Relaxed structures: F-43m GaSb(110) on P3221 SiO2(01-11)

4 cells of GaSb(110) on 3 of SiO2(01-11), with [1-12] along [1-213]; the film is strained by −2.3% and −3.0% in the plane and +1.8% along its normal. The learned potential PET-MAD placed the film on the substrate, for up to three pairs of terminations. DFT then relaxed up to 6 Å on each side of the interface, with the rest of the substrate held and the rest of the film rigid, and the same atoms of each slab alone.

The interface (44 Ga, 108 O, 44 Sb and 54 Si atoms), relaxed in r2SCAN+rVV10:
250
Lattice="-2.437 6.8404 0 -12.185 -6.8404 0 0 0 57.6" pbc="T T F"
O -13.514 -1.362 7.29
O -8.64 -1.362 7.29
O -3.766 -1.362 7.29
O -10.377 -3.368 8.088
O -7.94 3.472 8.088
O -3.065 3.472 8.088
Si -9.454 -2.025 8.404
Si -4.58 -2.025 8.404
Si -2.143 4.815 8.404
O -12.298 -5.225 8.554
O -9.861 1.616 8.554
O -4.987 1.616 8.554
Si -10.875 -4.575 8.974
Si -8.438 2.265 8.974
Si -3.564 2.265 8.974
O -12.319 0.99 9.102
O -7.445 0.99 9.102
O -2.571 0.99 9.102
O -10.539 -0.976 9.193
O -5.665 -0.976 9.193
O -3.228 5.864 9.193
Si -10.815 0.562 9.259
Si -5.941 0.562 9.259
Si -1.067 0.562 9.259
O -13.479 -2.534 9.762
O -8.605 -2.534 9.762
O -6.168 4.306 9.762
O -11.085 -4.132 10.535
O -8.648 2.708 10.535
O -3.774 2.708 10.535
O -10.47 0.84 11.205
O -5.596 0.84 11.205
O -0.722 0.84 11.205
Si -13.465 -2.137 11.293
Si -8.591 -2.137 11.293
Si -6.154 4.703 11.293
O -12.473 -0.868 11.576
O -7.599 -0.867 11.576
O -2.725 -0.868 11.576
Si -12.012 -4.604 11.727
Si -9.575 2.236 11.727
Si -4.701 2.236 11.727
O -10.006 -1.704 11.928
O -5.132 -1.704 11.928
O -2.695 5.136 11.928
Si -11.025 -0.511 12.147
Si -6.151 -0.511 12.147
Si -1.277 -0.511 12.147
O -13.042 -3.454 12.156
O -8.168 -3.454 12.156
O -5.731 3.386 12.156
O -11.078 -4.918 12.982
O -8.641 1.922 12.982
O -3.767 1.922 12.982
O -11.078 -0.194 13.723
O -6.204 -0.194 13.723
O -1.33 -0.194 13.723
Si -11.053 -4.657 14.578
Si -8.616 2.183 14.578
Si -3.742 2.183 14.578
O -12.947 -1.725 14.726
O -8.073 -1.725 14.726
O -3.199 -1.725 14.726
O -10.093 -3.396 14.898
O -7.656 3.445 14.898
O -2.782 3.444 14.898
Si -12.012 -0.438 15.013
Si -7.138 -0.438 15.013
Si -2.264 -0.438 15.013
O -12.53 -4.321 15.128
O -10.093 2.519 15.128
O -5.219 2.519 15.128
O -12.947 0.849 15.301
O -8.073 0.849 15.301
O -3.199 0.849 15.301
Si -13.49 -3.06 15.449
Si -8.616 -3.06 15.449
Si -6.179 3.78 15.449
O -11.078 -0.683 16.304
O -6.204 -0.683 16.304
O -1.33 -0.683 16.304
O -13.515 -2.799 17.044
O -8.641 -2.799 17.044
O -6.204 4.042 17.044
Si -11.053 -0.421 17.899
Si -6.179 -0.421 17.899
Si -1.305 -0.421 17.899
O -10.51 -4.33 18.048
O -8.073 2.51 18.048
O -3.199 2.51 18.048
O -10.093 0.84 18.22
O -5.219 0.84 18.22
O -0.345 0.84 18.22
Si -9.575 -3.043 18.335
Si -7.138 3.797 18.335
Si -2.264 3.797 18.335
O -12.53 -0.085 18.45
O -7.656 -0.085 18.45
O -2.782 -0.085 18.45
O -10.51 -1.756 18.622
O -5.636 -1.756 18.622
O -3.199 5.085 18.622
Si -11.053 -5.665 18.77
Si -8.616 1.176 18.77
Si -3.742 1.176 18.77
O -8.641 -3.287 19.625
O -6.204 3.553 19.625
O -1.33 3.553 19.625
O -11.078 -5.403 20.366
O -8.641 1.437 20.366
O -3.767 1.437 20.366
Si -13.472 -3.057 21.226
Si -8.584 -2.954 21.218
Si -6.178 3.815 21.224
O -0.783 -0.132 21.359
O -10.586 -0.042 21.4
O -7.592 -1.71 21.547
O -5.225 5.083 21.531
Si -12.015 -5.7 21.635
O -12.524 -1.803 21.595
O -5.496 -0.087 21.646
Si -9.613 1.226 21.64
Si -4.599 1.255 21.748
O -2.787 4.098 21.717
O -5.21 -2.704 21.796
O -10.051 -2.602 21.773
O -12.922 -4.396 21.942
O -8.052 -4.293 21.939
O -5.606 2.502 21.952
Si -3.735 5.357 22.082
Si -11.063 -1.397 22.152
Si -6.139 -1.449 22.224
O -10.999 -6.038 22.834
O -8.674 0.968 22.913
O -3.599 1.238 23.024
O -11.07 -1.166 23.748
O -3.719 5.506 23.675
O -6.218 -1.354 23.836
Si -10.941 -5.614 24.382
O -9.964 -4.342 24.548
Si -8.519 1.369 24.459
O -7.426 2.579 24.545
Si -3.539 1.332 24.647
O -12.448 -5.214 24.795
O -8.226 -2.534 25.05
Si -4.396 5.496 25.141
O -12.716 -2.594 25.21
Si -7.146 -1.329 25.167
Si -11.823 -1.236 25.188
O -2.945 -0.044 25.211
O -7.98 0.066 25.219
O -5.042 1.593 25.226
O -9.907 1.795 25.155
O -2.614 2.571 25.19
O -5.41 4.197 25.242
O -12.858 0.009 25.285
Si -8.684 -4.019 25.507
Si -6.127 2.782 25.492
Si -1.056 2.785 25.608
O -3.227 5.517 26.232
O -10.799 -1.091 26.395
O -6.36 -1.399 26.565
Ga -9.668 -4.036 27.734
Sb -12.294 -4.745 27.921
Ga -7.199 -0.48 27.94
Sb -7.122 2.145 27.86
Ga -3.182 6.347 27.906
Sb -9.755 -1.424 28.053
Sb -3.253 -1.053 28.188
Ga -5.093 3.394 28.836
Sb -13.68 -1.255 29.96
Sb -8.632 -4.726 30.069
Ga -11.173 -0.482 30.092
Ga -8.595 2.977 30.061
Ga -1.165 3.016 30.181
Sb -6.364 -1.279 30.322
Sb -3.608 2.135 30.466
Ga -3.921 -0.441 30.556
Ga -9.781 -3.886 32.342
Sb -7.481 2.151 32.341
Ga -2.474 6.372 32.314
Sb -12.255 -4.696 32.399
Sb -10.02 -1.286 32.356
Sb -2.519 -1.264 32.53
Ga -7.57 -0.455 32.479
Ga -5.017 3.001 32.485
Sb -8.684 -4.695 34.606
Sb -13.558 -1.275 34.606
Sb -6.247 -1.275 34.606
Ga -11.091 -0.452 34.606
Ga -3.78 -0.452 34.606
Sb -3.81 2.146 34.606
Ga -8.654 2.968 34.606
Ga -1.343 2.968 34.606
Sb -12.34 -4.695 36.804
Ga -9.872 -3.872 36.804
Sb -9.903 -1.275 36.804
Sb -2.592 -1.275 36.804
Ga -7.435 -0.452 36.804
Sb -7.466 2.146 36.804
Ga -4.998 2.968 36.804
Ga -2.561 6.389 36.804
Sb -8.684 -4.695 39.003
Sb -13.558 -1.275 39.003
Sb -6.247 -1.275 39.003
Ga -11.091 -0.452 39.003
Ga -3.78 -0.452 39.003
Sb -3.81 2.146 39.003
Ga -8.654 2.968 39.003
Ga -1.343 2.968 39.003
Sb -12.34 -4.695 41.202
Ga -9.872 -3.872 41.202
Sb -9.903 -1.275 41.202
Sb -2.592 -1.275 41.202
Ga -7.435 -0.452 41.202
Sb -7.466 2.146 41.202
Ga -4.998 2.968 41.202
Ga -2.561 6.389 41.202
Sb -8.684 -4.695 43.4
Sb -13.558 -1.275 43.4
Sb -6.247 -1.275 43.4
Ga -11.091 -0.452 43.4
Ga -3.78 -0.452 43.4
Sb -3.81 2.146 43.4
Ga -8.654 2.968 43.4
Ga -1.343 2.968 43.4
Sb -12.358 -4.681 45.621
Ga -9.883 -3.863 45.575
Sb -9.921 -1.261 45.621
Sb -2.61 -1.261 45.621
Ga -7.446 -0.443 45.575
Sb -7.484 2.159 45.621
Ga -5.009 2.978 45.575
Ga -2.572 6.398 45.575
Sb -8.672 -4.698 47.746
Sb -13.546 -1.278 47.746
Sb -6.235 -1.278 47.746
Sb -3.798 2.142 47.746
Ga -11.056 -0.467 47.902
Ga -3.745 -0.467 47.902
Ga -8.619 2.953 47.902
Ga -1.308 2.953 47.902
Ga -10.26 -3.596 49.481
Ga -7.823 -0.175 49.481
Ga -0.512 -0.175 49.481
Ga -5.386 3.245 49.481
Sb -12.527 -4.558 50.296
Sb -10.09 -1.138 50.296
Sb -2.779 -1.138 50.296
Sb -7.653 2.282 50.296

The strained slab of F-43m GaSb(110) alone (44 Ga and 44 Sb atoms), relaxed in r2SCAN+rVV10:
88
Lattice="-2.437 6.8404 0 -12.185 -6.8404 0 0 0 35.84" pbc="T T F"
Sb -12.536 -4.553 6.625
Sb -10.099 -1.133 6.625
Sb -2.788 -1.133 6.625
Sb -7.662 2.288 6.625
Ga -10.252 -3.6 7.418
Ga -7.815 -0.179 7.418
Ga -0.504 -0.179 7.419
Ga -5.378 3.241 7.418
Ga -11.066 -0.477 9.024
Ga -3.755 -0.477 9.024
Ga -8.629 2.943 9.024
Ga -1.318 2.943 9.024
Sb -8.678 -4.706 9.174
Sb -13.552 -1.286 9.174
Sb -6.241 -1.286 9.174
Sb -3.804 2.134 9.174
Sb -12.364 -4.683 11.294
Sb -9.927 -1.263 11.294
Sb -2.616 -1.263 11.294
Sb -7.49 2.158 11.294
Ga -9.889 -3.865 11.355
Ga -7.452 -0.445 11.355
Ga -5.015 2.975 11.355
Ga -2.578 6.396 11.355
Sb -8.688 -4.699 13.524
Sb -13.562 -1.279 13.524
Sb -6.251 -1.279 13.524
Ga -11.095 -0.456 13.524
Ga -3.784 -0.456 13.524
Sb -3.814 2.141 13.524
Ga -8.658 2.964 13.524
Ga -1.347 2.964 13.524
Sb -12.344 -4.699 15.722
Ga -9.876 -3.876 15.722
Sb -9.907 -1.279 15.722
Sb -2.596 -1.279 15.722
Ga -7.439 -0.456 15.722
Sb -7.47 2.141 15.722
Ga -5.002 2.964 15.722
Ga -2.565 6.384 15.722
Sb -8.688 -4.699 17.921
Sb -13.562 -1.279 17.921
Sb -6.251 -1.279 17.921
Ga -11.095 -0.456 17.921
Ga -3.784 -0.456 17.921
Sb -3.814 2.141 17.921
Ga -8.658 2.964 17.921
Ga -1.347 2.964 17.921
Sb -12.344 -4.699 20.119
Ga -9.876 -3.876 20.119
Sb -9.907 -1.279 20.119
Sb -2.596 -1.279 20.119
Ga -7.439 -0.456 20.119
Sb -7.47 2.141 20.119
Ga -5.002 2.964 20.119
Ga -2.565 6.384 20.119
Sb -8.688 -4.699 22.318
Sb -13.562 -1.279 22.318
Sb -6.251 -1.279 22.318
Ga -11.095 -0.456 22.318
Ga -3.784 -0.456 22.318
Sb -3.814 2.141 22.318
Ga -8.658 2.964 22.318
Ga -1.347 2.964 22.318
Sb -12.362 -4.685 24.538
Ga -9.887 -3.867 24.493
Sb -9.925 -1.265 24.538
Sb -2.614 -1.265 24.538
Ga -7.45 -0.447 24.493
Sb -7.488 2.155 24.538
Ga -5.013 2.973 24.493
Ga -2.576 6.394 24.493
Sb -8.676 -4.702 26.664
Sb -13.55 -1.282 26.664
Sb -6.239 -1.282 26.664
Sb -3.802 2.138 26.664
Ga -11.06 -0.471 26.82
Ga -3.749 -0.471 26.82
Ga -8.623 2.949 26.82
Ga -1.312 2.949 26.82
Ga -10.264 -3.6 28.399
Ga -7.827 -0.18 28.399
Ga -0.516 -0.18 28.399
Ga -5.39 3.24 28.399
Sb -12.531 -4.563 29.213
Sb -10.094 -1.142 29.213
Sb -2.783 -1.142 29.213
Sb -7.657 2.278 29.213
